Relaxed structures: P4/nmm NdOBr(001) on P4/nmm LaOBr(001)

1 cell of NdOBr(001) on 1 of LaOBr(001), with [010] along [100]; the film is strained by +2.4% and +2.4% in the plane and −4.0% along its normal. The learned potential PET-MAD placed the film on the substrate, for up to three pairs of terminations. DFT then relaxed up to 6 Å on each side of the interface, with the rest of the substrate held and the rest of the film rigid, and the same atoms of each slab alone.

The interface (12 Br, 6 La, 6 Nd and 12 O atoms), relaxed in r2SCAN+rVV10:
36
Lattice="4.1433 0 0 0 4.1433 0 0 0 56" pbc="T T F"
Br 2.07 0.003 6.813
La 0.003 2.072 8.401
O 0.007 0.002 9.598
O 2.076 2.072 9.596
La 2.073 0.003 10.799
Br 0 2.072 12.29
Br 2.072 0 14.315
La 0 2.072 15.809
O 0 0 17.003
O 2.072 2.072 17.003
La 2.072 0 18.198
Br 0 2.072 19.691
Br 2.072 0 21.716
La 0.001 2.07 23.221
O 2.073 2.07 24.42
O 0.001 4.142 24.42
La 2.073 4.141 25.618
Br 0.002 2.069 27.122
Br 2.078 4.137 29.14
Nd 0.006 2.063 30.622
O 2.078 2.064 31.762
O 0.006 4.135 31.762
Nd 2.078 4.135 32.9
Br 0.007 2.063 34.366
Br 2.078 4.135 36.365
Nd 0.007 2.063 37.835
O 2.078 2.064 38.965
O 0.007 4.134 38.966
Nd 2.078 4.135 40.096
Br 0.007 2.063 41.566
Br 2.078 4.135 43.565
Nd 0.005 2.065 45.057
O 2.083 2.066 46.258
O 0.01 4.138 46.259
Nd 2.078 4.137 47.452
Br 0.004 2.067 49.044

The strained slab of P4/nmm NdOBr(001) alone (6 Br, 6 Nd and 6 O atoms), relaxed in r2SCAN+rVV10:
18
Lattice="4.1433 0 0 0 4.1433 0 0 0 33.6" pbc="T T F"
Br 2.078 4.133 6.87
Nd 0.006 2.061 8.456
O 2.078 2.061 9.586
O 0.006 4.133 9.586
Nd 2.078 4.133 10.724
Br 0.006 2.061 12.2
Br 2.078 4.132 14.199
Nd 0.006 2.06 15.669
O 2.078 2.061 16.8
O 0.006 4.131 16.8
Nd 2.078 4.132 17.931
Br 0.006 2.061 19.401
Br 2.078 4.132 21.4
Nd 0.005 2.062 22.892
O 2.083 2.063 24.092
O 0.01 4.135 24.093
Nd 2.077 4.134 25.287
Br 0.004 2.064 26.879
